Relaxed point defects in GaSe2 (P-1)

Each is one defect in a periodic cell, named by the atoms that it adds and removes. Nearby atoms may have rearranged, and its site needn't be the most stable one. Unless it was free, the lattice is the bulk crystal's, which may come from another functional.

One Ga vacancy (Ga15Se32, charge +1), loosely relaxed in r2SCAN+rVV10:
47
Lattice="-3.8043 6.7327 -7.5025 -8.5659 -2.0747 7.5798 -2.5303 8.6986 7.7775" pbc="T T T"
Se -5.475 7.138 -4.707
Se -2.953 4.589 -2.714
Ga -5.252 8.239 -2.59
Se -0.84 1.719 -0.606
Se -4.55 6.834 -0.631
Se -9.296 6.436 -0.532
Se -6.399 11.908 -0.408
Se -7.617 3.208 0.733
Se -1.446 3.504 0.669
Se -4.026 3.193 0.792
Se -8.487 8.247 0.817
Se -4.603 8.614 0.849
Se -5.79 13.848 0.879
Ga -7.575 1.814 2.604
Ga -8.402 6.769 2.631
Ga -3.664 1.643 2.718
Ga -4.531 7.103 2.669
Ga -9.334 12.14 2.748
Ga -5.437 12.474 2.725
Se -5.681 0.237 2.845
Se -6.287 5.435 2.859
Se -2.562 5.632 2.9
Se -7.273 10.789 2.89
Se -10.106 5.184 3.003
Se -11.111 10.444 2.974
Se -7.603 2.642 4.927
Se -3.704 2.712 4.946
Se -8.345 7.944 4.874
Ga -10.349 6.479 4.98
Se -4.59 8.019 4.963
Se -9.348 13.058 5.045
Ga -9.514 1.063 5.091
Ga -6.457 6.421 5.105
Ga -5.617 1.15 5.155
Ga -2.631 6.536 5.211
Se -12.216 7.914 5.206
Ga -7.325 11.663 5.206
Ga -11.136 11.376 5.298
Se -9.893 4.991 6.94
Se -6.486 4.971 6.988
Se -7.01 10.175 7.045
Se -10.958 10.033 7.201
Se -6.056 6.801 8.403
Se -9.677 6.667 8.481
Ga -9.278 5.151 10.305
Se -12.017 8.945 10.516
Se -9.357 6.089 12.58

One Ga vacancy (Ga15Se32, charge -1), relaxed in r2SCAN+rVV10:
47
Lattice="-3.8043 6.7327 -7.5025 -8.5659 -2.0747 7.5798 -2.5303 8.6986 7.7775" pbc="T T T"
Se -5.534 7.179 -4.742
Se -2.948 4.587 -2.7
Ga -5.392 8.249 -2.558
Se -0.887 1.761 -0.567
Se -9.446 6.489 -0.557
Se -5.512 6.839 -0.642
Se -6.168 11.966 -0.429
Se -7.536 3.124 0.721
Se -4.136 3.163 0.728
Se -1.538 3.564 0.67
Se -4.702 8.579 0.793
Se -8.711 8.245 0.9
Ga -7.599 1.758 2.622
Ga -4.533 7.141 2.609
Ga -3.728 1.654 2.657
Ga -8.441 6.715 2.662
Ga -9.248 12.211 2.771
Ga -5.394 12.441 2.752
Se -5.694 0.215 2.859
Se -6.282 5.447 2.869
Se -2.513 5.718 2.898
Se -7.223 10.767 2.915
Se -10.092 5.066 3.02
Se -11.046 10.531 2.975
Se -3.801 2.849 4.799
Se -7.637 2.678 4.906
Se -8.39 7.814 4.906
Se -4.582 8.035 4.931
Ga -9.513 1.079 5.106
Ga -5.623 1.235 5.144
Ga -10.401 6.253 5.101
Se -12.212 7.812 5.081
Se -9.282 13.052 5.112
Ga -6.429 6.383 5.17
Ga -2.602 6.597 5.208
Ga -7.282 11.629 5.209
Ga -11.107 11.388 5.293
Se -10.117 4.894 7.042
Se -7.03 10.097 7.007
Se -6.237 5.041 7.073
Se -10.871 9.973 7.145
Se -9.388 6.705 8.424
Se -5.497 6.903 8.434
Se -14.007 11.776 8.478
Ga -9.226 5.261 10.242
Se -11.996 8.877 10.545
Se -9.298 6.126 12.585

One Ga vacancy (Ga15Se32, charge -3), relaxed in r2SCAN+rVV10:
47
Lattice="-3.8043 6.7327 -7.5025 -8.5659 -2.0747 7.5798 -2.5303 8.6986 7.7775" pbc="T T T"
Se -5.551 7.189 -4.719
Se -2.93 4.551 -2.67
Ga -5.468 8.217 -2.544
Se -0.829 1.517 -0.688
Se -9.43 6.59 -0.576
Se -5.491 6.804 -0.639
Se -6.369 12.002 -0.393
Se -7.793 3.048 0.701
Se -4.027 3.217 0.707
Se -4.661 8.565 0.792
Se -8.55 8.29 0.87
Se -5.59 13.791 1.026
Ga -7.709 1.597 2.533
Ga -3.685 1.776 2.536
Ga -8.448 6.755 2.644
Ga -4.53 7.125 2.617
Se -5.643 0.251 2.823
Ga -9.225 12.196 2.771
Ga -5.241 12.28 2.804
Se -6.305 5.461 2.888
Se -2.514 5.679 2.912
Se -11.037 10.512 2.93
Se -10.146 5.148 2.963
Se -7.229 10.746 2.965
Se -7.632 2.716 4.748
Se -3.795 2.867 4.791
Se -8.452 7.847 4.892
Se -4.61 8.066 4.922
Ga -5.637 1.28 5.075
Ga -10.453 6.299 5.055
Se -12.301 7.816 5.06
Se -9.302 13.029 5.096
Ga -6.456 6.436 5.162
Ga -2.604 6.628 5.211
Ga -11.117 11.361 5.262
Ga -7.279 11.589 5.278
Ga -9.436 1.567 5.916
Se -10.179 4.902 6.976
Se -6.345 5.068 7.058
Se -11.17 9.92 7.085
Se -7.293 10.114 7.077
Se -8.838 1.447 8.2
Se -9.41 6.661 8.403
Se -5.595 6.905 8.45
Ga -9.236 5.22 10.229
Se -11.993 8.685 10.422
Se -9.298 6.133 12.541

One Ga vacancy (Ga15Se32, charge -2, atomic moments summing to 0.7 μB), relaxed in r2SCAN+rVV10:
47
Lattice="-3.8043 6.7327 -7.5025 -8.5659 -2.0747 7.5798 -2.5303 8.6986 7.7775" pbc="T T T"
Se -5.572 7.234 -4.756
Se -2.956 4.613 -2.717
Ga -5.441 8.245 -2.56
Se -0.84 1.516 -0.765
Se -5.518 6.827 -0.655
Se -9.461 6.542 -0.567
Se -6.286 11.981 -0.408
Se -7.737 3.072 0.738
Se -4.126 3.262 0.757
Se -4.68 8.576 0.78
Se -8.67 8.272 0.888
Ga -7.71 1.618 2.582
Ga -3.733 1.786 2.603
Ga -4.529 7.123 2.589
Ga -8.45 6.733 2.653
Se -5.66 0.25 2.845
Ga -9.217 12.195 2.773
Ga -5.254 12.299 2.775
Se -6.298 5.448 2.861
Se -2.5 5.687 2.886
Se -10.128 5.105 2.98
Se -11.029 10.517 2.953
Se -7.218 10.743 2.966
Se -7.613 2.735 4.812
Se -3.806 2.874 4.826
Se -8.42 7.817 4.899
Se -4.592 8.023 4.906
Ga -5.63 1.259 5.106
Ga -10.433 6.276 5.064
Se -12.259 7.819 5.059
Se -9.284 13.04 5.106
Ga -6.442 6.387 5.156
Ga -2.587 6.596 5.195
Ga -11.102 11.369 5.274
Ga -7.266 11.623 5.253
Ga -9.485 1.57 5.792
Se -10.177 4.892 6.998
Se -6.299 5.039 7.064
Se -11.035 9.937 7.112
Se -7.073 10.149 7.078
Se -9.31 1.378 8.189
Se -9.39 6.664 8.396
Se -5.56 6.893 8.441
Se -14.116 11.73 8.571
Ga -9.219 5.236 10.229
Se -11.995 8.717 10.462
Se -9.29 6.124 12.555

One Se vacancy (Ga16Se31, charge +2), loosely relaxed in r2SCAN+rVV10:
47
Lattice="-3.8043 6.7327 -7.5025 -8.5659 -2.0747 7.5798 -2.5303 8.6986 7.7775" pbc="T T T"
Se -5.662 6.882 -4.88
Se -2.904 4.571 -2.675
Ga -5.385 8.363 -2.59
Se -5.618 6.84 -0.757
Se -9.322 6.515 -0.645
Se -6.326 11.884 -0.528
Se -7.601 3.073 0.639
Se -3.751 3.317 0.757
Se -5.327 8.618 0.792
Se -9.3 8.26 0.886
Ga -7.577 1.73 2.546
Ga -4.631 7.186 2.534
Ga -3.657 1.756 2.551
Se -2.608 5.78 2.741
Ga -8.561 6.882 2.708
Ga -9.26 12.06 2.728
Se -5.593 0.293 2.85
Se -6.47 5.521 2.752
Ga -5.379 12.356 2.763
Se -11.149 10.435 2.98
Se -7.209 10.689 2.964
Ga -12.404 6.483 3.104
Se -10.251 5.215 3.198
Se -7.611 2.732 4.838
Se -3.721 2.935 4.751
Se -8.382 7.917 4.931
Se -4.544 8.071 4.872
Ga -6.363 6.515 5.023
Ga -9.447 1.115 5.127
Ga -5.548 1.344 5.063
Ga -2.589 6.557 5.108
Se -9.275 12.928 5.072
Ga -11.135 11.31 5.295
Ga -7.227 11.578 5.273
Ga -9.307 5.727 5.629
Se -6.789 5.079 6.883
Se -8.981 -0.379 6.983
Se -10.829 9.885 7.114
Se -6.54 10.19 7.084
Se -11.006 5.728 7.212
Se -5.793 6.756 8.385
Se -14.094 11.618 8.43
Se -8.773 1.254 8.586
Se -9.483 6.938 8.563
Ga -9.26 5.274 10.211
Se -11.948 8.83 10.641
Se -9.28 6.073 12.572

One Se vacancy (Ga16Se31, charge -2), loosely relaxed in r2SCAN+rVV10:
47
Lattice="-3.8043 6.7327 -7.5025 -8.5659 -2.0747 7.5798 -2.5303 8.6986 7.7775" pbc="T T T"
Se -5.554 7.2 -4.692
Se -2.892 4.562 -2.647
Ga -5.473 8.17 -2.464
Se -5.548 6.681 -0.623
Se -6.295 11.958 -0.39
Se -10.026 7.153 -0.229
Se -7.627 3.107 0.663
Se -3.716 3.25 0.793
Se -4.688 8.394 0.819
Se -8.325 8.449 0.943
Ga -7.633 1.745 2.548
Ga -4.576 6.952 2.634
Ga -3.73 1.802 2.666
Ga -8.415 6.861 2.653
Se -10.319 5.434 2.815
Ga -9.223 12.087 2.78
Ga -5.353 12.388 2.813
Se -5.663 0.301 2.937
Se -6.405 5.356 2.893
Se -2.52 5.557 2.92
Se -11.013 10.398 2.948
Se -7.171 10.73 3.054
Se -7.786 2.796 4.755
Se -3.808 2.854 4.912
Se -4.628 7.953 4.888
Se -8.43 7.821 4.969
Ga -10.461 6.316 5.071
Se -9.328 12.983 5.099
Ga -9.45 0.996 5.203
Ga -5.767 1.428 5.197
Ga -6.488 6.34 5.176
Ga -2.611 6.569 5.204
Se -12.347 7.777 5.214
Ga -11.142 11.298 5.258
Ga -7.26 11.635 5.351
Se -9.14 -0.624 6.78
Se -10.177 4.826 6.931
Se -6.333 4.97 7.069
Se -10.989 9.931 7.139
Se -7.015 10.167 7.149
Se -9.448 6.566 8.411
Se -5.581 6.795 8.455
Se -14.07 11.722 8.536
Ga -8.845 0.646 9.158
Ga -9.241 5.097 10.21
Se -11.981 8.817 10.575
Se -9.299 6.058 12.502

One Se vacancy (Ga16Se31, charge -4), relaxed in r2SCAN+rVV10:
47
Lattice="-3.8043 6.7327 -7.5025 -8.5659 -2.0747 7.5798 -2.5303 8.6986 7.7775" pbc="T T T"
Se -5.561 7.235 -4.721
Se -2.963 4.639 -2.668
Ga -5.465 8.371 -2.562
Ga -8.649 7.046 -1.398
Se -5.499 6.837 -0.683
Se -6.302 11.954 -0.442
Se -10.852 7.33 0.148
Se -7.744 3.171 0.712
Se -3.861 3.208 0.844
Se -4.746 8.545 0.824
Se -5.584 13.827 0.92
Se -8.582 8.391 0.978
Ga -7.509 1.76 2.608
Ga -8.506 6.762 2.638
Ga -4.611 7.066 2.618
Ga -3.883 1.676 2.725
Se -6.374 5.396 2.841
Ga -9.243 12.159 2.772
Ga -5.379 12.45 2.806
Se -2.544 5.692 2.873
Se -10.224 5.176 2.997
Se -11.083 10.525 2.969
Se -7.209 10.775 3.026
Se -7.666 2.758 4.765
Se -3.784 2.818 4.881
Se -4.674 7.968 4.916
Se -8.423 7.76 4.976
Ga -9.4 1.188 5.12
Ga -10.401 6.2 5.141
Ga -6.497 6.288 5.143
Se -9.33 13.058 5.077
Ga -2.636 6.591 5.178
Se -12.18 7.801 5.178
Ga -11.165 11.413 5.286
Ga -7.266 11.676 5.325
Se -9.339 -0.441 6.779
Se -10.176 4.795 7.045
Se -6.297 4.917 7.034
Se -11.05 10.006 7.135
Se -7.147 10.196 7.12
Se -9.398 6.666 8.39
Se -5.578 6.793 8.39
Ga -9.303 0.927 9.125
Ga -9.279 5.265 10.245
Se -8.256 8.863 10.33
Se -12.019 8.901 10.554
Se -9.364 6.152 12.562

One Se vacancy (Ga16Se31, charge +1, atomic moments summing to 0.7 μB), loosely relaxed in r2SCAN+rVV10:
47
Lattice="-3.8043 6.7327 -7.5025 -8.5659 -2.0747 7.5798 -2.5303 8.6986 7.7775" pbc="T T T"
Se -5.644 6.937 -4.869
Se -2.945 4.541 -2.682
Ga -5.341 8.401 -2.609
Se -5.537 6.874 -0.765
Se -9.275 6.53 -0.622
Se -6.36 11.869 -0.532
Se -7.713 3.068 0.665
Se -3.851 3.309 0.709
Se -5.167 8.613 0.816
Se -8.883 8.299 0.875
Se -5.572 13.678 0.853
Ga -3.65 1.805 2.508
Ga -7.599 1.722 2.566
Ga -4.591 7.134 2.553
Se -2.564 5.749 2.748
Ga -8.487 6.845 2.689
Ga -9.29 12.083 2.717
Se -5.591 0.317 2.849
Se -6.403 5.458 2.79
Ga -5.404 12.34 2.765
Se -11.161 10.455 2.978
Se -7.256 10.692 2.954
Ga -12.375 6.574 3.074
Se -10.229 5.227 3.176
Se -3.714 2.931 4.743
Se -7.629 2.697 4.866
Se -8.343 7.875 4.926
Se -4.53 8.055 4.882
Ga -6.324 6.481 5.039
Se -9.332 12.994 5.03
Ga -5.534 1.323 5.086
Ga -2.577 6.55 5.108
Ga -9.482 1.076 5.178
Ga -11.159 11.357 5.285
Ga -7.314 11.593 5.261
Ga -9.281 5.689 5.586
Se -6.748 5.057 6.901
Se -9.137 -0.403 7.011
Se -10.956 9.909 7.1
Se -6.963 10.171 7.088
Se -10.946 5.68 7.201
Se -5.766 6.774 8.368
Se -8.646 1.266 8.586
Se -9.473 6.941 8.563
Ga -9.268 5.293 10.226
Se -11.977 8.82 10.661
Se -9.315 6.107 12.581

One Se vacancy (Ga16Se31, charge -3, atomic moments summing to 0.7 μB), relaxed in r2SCAN+rVV10:
47
Lattice="-3.8043 6.7327 -7.5025 -8.5659 -2.0747 7.5798 -2.5303 8.6986 7.7775" pbc="T T T"
Se -5.523 7.263 -4.734
Se -2.946 4.655 -2.668
Ga -5.457 8.398 -2.563
Ga -8.574 7.236 -1.28
Se -5.673 6.853 -0.675
Se -6.274 11.96 -0.435
Se -10.863 7.35 0.155
Se -7.645 3.18 0.722
Se -3.68 3.19 0.842
Se -4.847 8.53 0.833
Se -8.645 8.473 1.066
Ga -7.497 1.757 2.626
Ga -4.614 7.029 2.609
Ga -3.893 1.648 2.737
Ga -8.502 6.761 2.66
Se -6.392 5.379 2.838
Ga -9.242 12.156 2.766
Ga -5.367 12.465 2.795
Se -2.545 5.664 2.881
Se -10.232 5.182 2.975
Se -11.081 10.523 2.984
Se -7.199 10.797 3.046
Se -7.66 2.751 4.786
Se -3.824 2.787 4.899
Se -4.68 7.944 4.897
Se -8.431 7.751 4.991
Ga -9.406 1.188 5.093
Ga -10.417 6.208 5.12
Se -9.324 13.084 5.066
Ga -6.506 6.272 5.152
Ga -2.632 6.59 5.181
Se -12.199 7.817 5.175
Ga -11.164 11.432 5.289
Ga -7.259 11.71 5.335
Se -9.285 -0.516 6.691
Se -10.273 4.791 7.029
Se -6.324 4.9 7.043
Se -10.962 10.036 7.142
Se -7.044 10.211 7.116
Se -9.483 6.636 8.381
Se -5.602 6.784 8.381
Se -14.121 11.768 8.488
Ga -9.386 0.72 9.012
Ga -9.277 5.248 10.239
Se -8.241 8.849 10.336
Se -12.01 8.91 10.533
Se -9.363 6.154 12.546

One interstitial Ga atom (Ga17Se32, charge +1), loosely relaxed in r2SCAN+rVV10:
49
Lattice="-3.8043 6.7327 -7.5025 -8.5659 -2.0747 7.5798 -2.5303 8.6986 7.7775" pbc="T T T"
Se -5.539 7.076 -4.644
Se -2.799 4.711 -2.714
Ga -5.627 8.011 -2.311
Se -9.389 5.933 -0.814
Se -0.928 1.586 -0.723
Se -5.565 6.647 -0.429
Se -6.272 11.867 -0.404
Ga -10.22 7.514 0.625
Se -7.715 3.193 0.831
Se -3.807 3.365 0.895
Se -4.721 8.503 0.853
Se -8.49 9.006 1.036
Ga -7.508 1.661 2.577
Ga -3.743 1.818 2.637
Se -10.214 5.652 2.726
Ga -4.544 7.092 2.696
Ga -8.21 7.418 2.744
Ga -12.428 6.708 2.782
Ga -9.217 12.002 2.77
Ga -5.333 12.437 2.765
Se -2.661 5.503 2.887
Se -6.541 5.634 2.893
Se -11.074 10.397 3.071
Se -7.097 10.801 3.225
Se -7.515 2.483 4.939
Ga -9.488 1.021 5.037
Se -3.845 2.644 4.954
Se -12.452 7.704 5
Se -4.596 7.984 5.012
Se -9.372 13.118 5.01
Ga -5.587 0.886 5.063
Ga -10.311 6.428 5.134
Se -8.455 8.032 5.114
Ga -6.522 6.446 5.246
Ga -2.643 6.457 5.19
Ga -11.209 11.488 5.309
Ga -7.257 11.864 5.414
Se -10.229 4.828 6.828
Se -6.381 4.926 6.997
Se -11.024 10.118 7.193
Se -7.173 10.367 7.198
Se -8.786 1.331 8.259
Se -9.442 6.512 8.351
Se -5.575 6.678 8.419
Se -14.126 11.698 8.448
Ga -9.325 5.013 10.137
Se -11.963 8.813 10.537
Se -8.079 8.857 10.468
Se -9.472 6.046 12.331

One interstitial Ga atom (Ga17Se32, charge +3), loosely relaxed in r2SCAN+rVV10:
49
Lattice="-3.8043 6.7327 -7.5025 -8.5659 -2.0747 7.5798 -2.5303 8.6986 7.7775" pbc="T T T"
Se -5.567 7.104 -4.654
Se -2.899 4.537 -2.734
Ga -5.638 8.086 -2.349
Se -0.804 1.604 -0.691
Se -9.415 6.46 -0.538
Se -5.522 6.703 -0.476
Se -6.149 11.814 -0.463
Se -8.467 8.278 0.708
Se -7.605 3.119 0.776
Se -3.839 3.267 0.768
Se -4.708 8.532 0.851
Ga -7.57 1.631 2.558
Ga -3.762 1.8 2.591
Ga -12.366 6.698 2.712
Ga -8.445 6.904 2.723
Ga -4.567 7.112 2.692
Ga -5.375 12.266 2.746
Se -10.332 5.35 2.805
Se -6.457 5.477 2.89
Se -2.573 5.64 2.887
Ga -9.165 12.127 2.853
Se -11.071 10.537 3.011
Se -7.227 10.639 3.036
Se -7.629 2.568 4.894
Se -3.847 2.761 4.866
Ga -9.511 0.978 5.032
Ga -5.65 1.085 5.038
Se -12.375 7.663 4.966
Se -8.516 7.822 5.014
Se -4.633 7.953 5.028
Se -9.279 13.067 5.12
Ga -10.394 6.186 5.183
Ga -6.539 6.378 5.193
Ga -2.627 6.481 5.215
Ga -7.263 11.608 5.331
Ga -11.145 11.516 5.474
Se -10.173 4.752 7.011
Se -5.881 4.899 7.024
Se -10.888 9.979 7.186
Se -7.062 10.164 7.156
Ga -6.937 2.756 8.177
Se -9.11 1.423 8.31
Se -9.331 6.576 8.337
Se -5.53 6.76 8.459
Se -14.05 11.589 8.461
Ga -9.338 5.233 10.237
Se -8.112 8.857 10.543
Se -11.952 8.718 10.552
Se -9.366 6.09 12.561

One interstitial Ga atom (Ga17Se32, charge -1), loosely relaxed in r2SCAN+rVV10:
49
Lattice="-3.8043 6.7327 -7.5025 -8.5659 -2.0747 7.5798 -2.5303 8.6986 7.7775" pbc="T T T"
Se -5.565 7.228 -4.631
Se -6.644 4.545 -2.626
Se -2.705 4.344 -2.542
Ga -5.51 8.327 -2.411
Se -0.789 0.946 -0.74
Se -5.486 6.738 -0.683
Se -9.423 6.475 -0.61
Se -6.276 12.049 -0.412
Se -3.777 3.231 0.678
Se -7.659 3.081 0.849
Se -8.379 8.122 0.787
Se -4.718 8.462 0.818
Ga -12.521 6.303 1.487
Ga -7.72 1.491 2.592
Ga -3.761 1.878 2.583
Ga -8.331 6.539 2.577
Ga -4.621 6.98 2.612
Ga -10.531 8.543 2.62
Se -10.482 5.314 2.731
Se -5.553 0.227 2.784
Ga -9.052 12.5 2.798
Se -6.331 5.19 2.927
Ga -5.159 12.123 2.901
Se -2.507 5.756 2.998
Se -7.284 10.792 3.031
Se -11.074 11.082 2.988
Se -8.468 7.678 4.768
Se -4.819 7.986 4.826
Se -7.687 2.497 4.879
Se -3.843 2.873 4.854
Ga -10.576 6.341 5.029
Ga -5.627 1.201 5.052
Se -12.371 7.904 5.098
Ga -6.505 6.239 5.208
Ga -2.69 6.805 5.289
Ga -7.263 11.649 5.341
Ga -11.153 11.74 5.344
Ga -9.31 1.162 6.229
Se -10.196 4.854 6.837
Se -11.058 10.162 7.057
Se -7.244 10.163 7.131
Se -6.267 4.992 7.177
Se -9.462 6.71 8.175
Se -5.515 6.97 8.322
Se -8.786 1.926 8.523
Se -14.017 11.62 8.719
Ga -9.446 5.484 10.167
Se -11.923 8.512 10.385
Se -9.426 6.352 12.496

One interstitial Ga atom (Ga17Se32, charge -2, atomic moments summing to 0.6 μB), loosely relaxed in r2SCAN+rVV10:
49
Lattice="-3.8043 6.7327 -7.5025 -8.5659 -2.0747 7.5798 -2.5303 8.6986 7.7775" pbc="T T T"
Se -5.594 7.212 -4.624
Se -6.627 4.542 -2.626
Se -2.694 4.347 -2.545
Ga -5.532 8.296 -2.39
Se -0.798 0.959 -0.738
Se -9.446 6.47 -0.592
Se -5.497 6.712 -0.65
Se -6.274 12.05 -0.417
Se -3.8 3.237 0.683
Se -7.662 3.107 0.823
Se -8.412 8.187 0.802
Se -4.706 8.443 0.835
Ga -12.547 6.303 1.502
Ga -7.713 1.517 2.576
Ga -3.775 1.879 2.587
Ga -8.325 6.528 2.558
Ga -4.606 6.954 2.631
Ga -10.526 8.539 2.641
Se -10.525 5.322 2.717
Se -5.566 0.233 2.779
Ga -9.021 12.488 2.788
Se -6.297 5.171 2.921
Ga -5.154 12.12 2.905
Se -2.491 5.761 2.999
Se -7.25 10.767 3.027
Se -11.05 11.096 2.961
Se -8.478 7.669 4.775
Se -4.827 7.978 4.835
Se -7.681 2.51 4.871
Se -3.85 2.861 4.861
Ga -10.582 6.338 5.011
Ga -5.639 1.189 5.065
Se -12.395 7.882 5.117
Ga -6.508 6.224 5.194
Ga -2.685 6.82 5.285
Ga -7.251 11.639 5.339
Ga -11.147 11.763 5.317
Ga -9.306 1.182 6.244
Se -10.197 4.863 6.833
Se -11.062 10.179 7.036
Se -7.233 10.136 7.127
Se -6.262 4.969 7.164
Se -9.44 6.72 8.153
Se -5.516 6.972 8.312
Se -8.781 1.931 8.537
Se -14.024 11.618 8.722
Ga -9.431 5.505 10.172
Se -11.909 8.527 10.367
Se -9.418 6.371 12.526

One interstitial Se atom (Ga16Se33, charge +2), loosely relaxed in r2SCAN+rVV10:
49
Lattice="-3.8043 6.7327 -7.5025 -8.5659 -2.0747 7.5798 -2.5303 8.6986 7.7775" pbc="T T T"
Se -5.371 7.202 -4.738
Se -2.85 4.517 -2.686
Se -6.62 4.567 -2.675
Ga -5.498 8.173 -2.464
Se -9.372 6.053 -0.779
Se -0.976 1.544 -0.67
Se -5.608 6.82 -0.498
Se -6.066 11.868 -0.453
Se -8.409 7.755 0.626
Se -4.055 3.174 0.75
Se -7.443 3.225 0.884
Se -4.846 8.577 0.932
Se -10.582 8.592 1.252
Ga -12.037 6.973 2.49
Ga -3.686 1.646 2.611
Ga -7.546 1.653 2.631
Ga -8.314 6.473 2.699
Ga -4.548 7.072 2.695
Ga -9.199 12.294 2.809
Ga -5.392 12.327 2.762
Se -10.302 5.134 2.916
Se -2.505 5.706 2.893
Se -6.237 5.271 3.013
Se -7.272 10.731 2.976
Se -11.13 10.834 3.249
Se -3.837 2.696 4.832
Se -8.44 7.752 4.798
Se -12.288 7.766 4.871
Ga -9.486 0.918 5.045
Ga -5.624 0.982 5.033
Se -7.58 2.469 4.969
Se -4.647 7.955 4.999
Ga -10.368 6.233 5.152
Ga -2.644 6.537 5.239
Ga -7.279 11.669 5.238
Ga -6.465 6.32 5.278
Ga -11.173 11.881 5.44
Se -10.29 4.866 7.04
Se -7.074 10.144 7.057
Se -10.778 10.299 7.144
Se -6.336 4.987 7.173
Se -9.838 1.369 8.208
Se -9.502 6.724 8.34
Se -5.48 6.876 8.395
Se -13.986 11.666 8.489
Ga -9.328 5.4 10.255
Se -11.957 8.775 10.501
Se -8.108 8.814 10.489
Se -9.564 6.298 12.574

One interstitial Se atom (Ga16Se33, charge -2), loosely relaxed in r2SCAN+rVV10:
49
Lattice="-3.8043 6.7327 -7.5025 -8.5659 -2.0747 7.5798 -2.5303 8.6986 7.7775" pbc="T T T"
Se -5.6 7.204 -4.735
Se -3.014 4.472 -2.659
Ga -5.796 7.931 -2.392
Se -0.859 1.597 -0.65
Se -9.339 6.405 -0.637
Se -5.446 6.51 -0.549
Se -6.121 11.963 -0.42
Se -7.686 3.068 0.639
Se -8.305 8.127 0.642
Se -3.94 3.268 0.703
Se -4.74 8.361 0.81
Ga -7.708 1.658 2.503
Ga -3.78 1.857 2.551
Ga -4.575 6.968 2.677
Se -5.684 0.24 2.762
Ga -12.072 6.969 2.778
Ga -8.471 6.975 2.757
Ga -9.258 12.371 2.768
Ga -5.503 12.354 2.792
Se -6.382 5.352 2.939
Se -2.439 5.758 2.862
Se -7.372 10.747 2.919
Se -10.268 5.21 2.989
Se -10.204 8.532 3.564
Se -7.8 2.568 4.817
Se -3.959 2.729 4.868
Se -4.5 7.926 4.948
Ga -9.616 0.918 5.076
Ga -5.796 1.138 5.071
Ga -10.293 6.607 5.145
Se -12.732 7.566 5.122
Se -9.292 13.08 5.119
Ga -2.514 6.584 5.194
Ga -11.256 11.565 5.169
Ga -6.191 6.104 5.28
Se -7.901 7.665 5.322
Ga -7.376 11.507 5.279
Se -11.018 10.047 6.94
Se -10.125 5.097 6.975
Se -7.164 10.058 7.088
Se -5.955 4.804 7.195
Se -8.603 1.355 8.221
Se -5.454 6.892 8.322
Se -9.55 6.991 8.314
Se -14.001 11.74 8.557
Ga -9.511 5.7 10.246
Se -7.534 4.329 10.267
Se -12.107 8.757 10.512
Se -9.422 6.31 12.662

One interstitial Se atom (Ga16Se33, charge -4), loosely relaxed in r2SCAN+rVV10:
49
Lattice="-3.8043 6.7327 -7.5025 -8.5659 -2.0747 7.5798 -2.5303 8.6986 7.7775" pbc="T T T"
Se -5.407 7.424 -4.585
Se -3.02 4.378 -2.685
Se -6.729 4.512 -2.604
Ga -5.646 8.204 -2.309
Se -9.377 6.426 -0.933
Se -0.838 1.603 -0.612
Se -5.436 6.629 -0.57
Se -6.267 11.99 -0.378
Se -8.386 8.045 0.467
Se -7.697 3.213 0.627
Se -3.889 3.341 0.649
Se -4.76 8.356 0.987
Ga -9.355 11.738 1.707
Ga -7.742 1.726 2.422
Ga -8.477 6.622 2.379
Ga -3.667 1.929 2.474
Se -5.67 0.355 2.617
Ga -4.811 6.89 2.84
Ga -11.948 7.042 2.791
Ga -5.542 12.274 2.781
Se -10.347 5.107 2.939
Se -6.563 5.299 2.914
Se -2.6 5.685 2.942
Se -7.381 10.668 2.871
Se -11.361 10.839 2.899
Se -9.807 8.357 3.419
Se -7.87 2.59 4.731
Se -3.917 2.841 4.775
Ga -5.789 1.276 4.887
Ga -9.601 0.863 5.052
Se -4.575 7.907 5.071
Ga -10.094 6.638 5.185
Ga -2.566 6.615 5.229
Se -12.46 7.771 5.177
Ga -7.551 11.558 5.222
Ga -11.112 11.724 5.157
Se -7.866 7.728 5.626
Ga -6.139 6.556 6.669
Se -10.172 5.023 6.945
Se -11.09 10.181 6.935
Se -6.118 4.225 7.048
Se -7.246 10.076 7.039
Se -8.541 1.395 8.202
Se -9.491 6.832 8.362
Se -14.037 11.738 8.614
Se -5.487 7.303 8.803
Ga -9.543 5.456 10.23
Se -12.086 8.73 10.476
Se -9.432 6.29 12.559

Ga in place of one Se atom (Ga17Se31, charge +1), loosely relaxed in r2SCAN+rVV10:
48
Lattice="-3.8043 6.7327 -7.5025 -8.5659 -2.0747 7.5798 -2.5303 8.6986 7.7775" pbc="T T T"
Se -5.662 7.198 -4.819
Se -2.928 4.626 -2.671
Ga -5.56 8.177 -2.53
Se -5.607 6.7 -0.705
Se -6.249 11.914 -0.388
Se -10.107 7.37 -0.122
Se -7.542 3.148 0.657
Se -4.738 8.418 0.739
Se -3.677 3.165 0.782
Se -8.323 8.631 0.9
Ga -1.279 2.429 1.118
Ga -7.672 1.787 2.542
Ga -4.557 6.971 2.561
Ga -8.285 7.079 2.645
Ga -3.939 1.719 2.724
Ga -11.907 7.849 2.714
Ga -9.109 12.027 2.703
Se -6.452 5.423 2.809
Se -10.374 5.799 2.794
Ga -5.357 12.413 2.776
Se -2.54 5.518 2.865
Se -11.039 10.365 2.929
Se -5.787 0.242 3.018
Se -7.104 10.692 3.045
Se -7.828 2.879 4.727
Se -4.586 7.911 4.837
Se -3.852 2.872 4.873
Se -8.344 7.872 5.028
Se -9.308 12.966 5
Ga -9.503 1.104 5.092
Ga -6.431 6.307 5.146
Ga -5.851 1.48 5.241
Ga -10.308 6.356 5.181
Ga -2.609 6.484 5.184
Se -12.347 7.792 5.172
Ga -11.13 11.313 5.267
Ga -7.245 11.64 5.313
Se -9.107 -0.588 6.66
Se -10.229 4.825 6.953
Se -6.363 4.891 7.002
Se -10.868 9.972 7.146
Se -6.955 10.112 7.084
Se -9.44 6.561 8.416
Se -5.61 6.704 8.386
Se -14.079 11.729 8.488
Ga -9.305 5.093 10.204
Se -11.99 8.844 10.548
Se -9.309 6.007 12.49
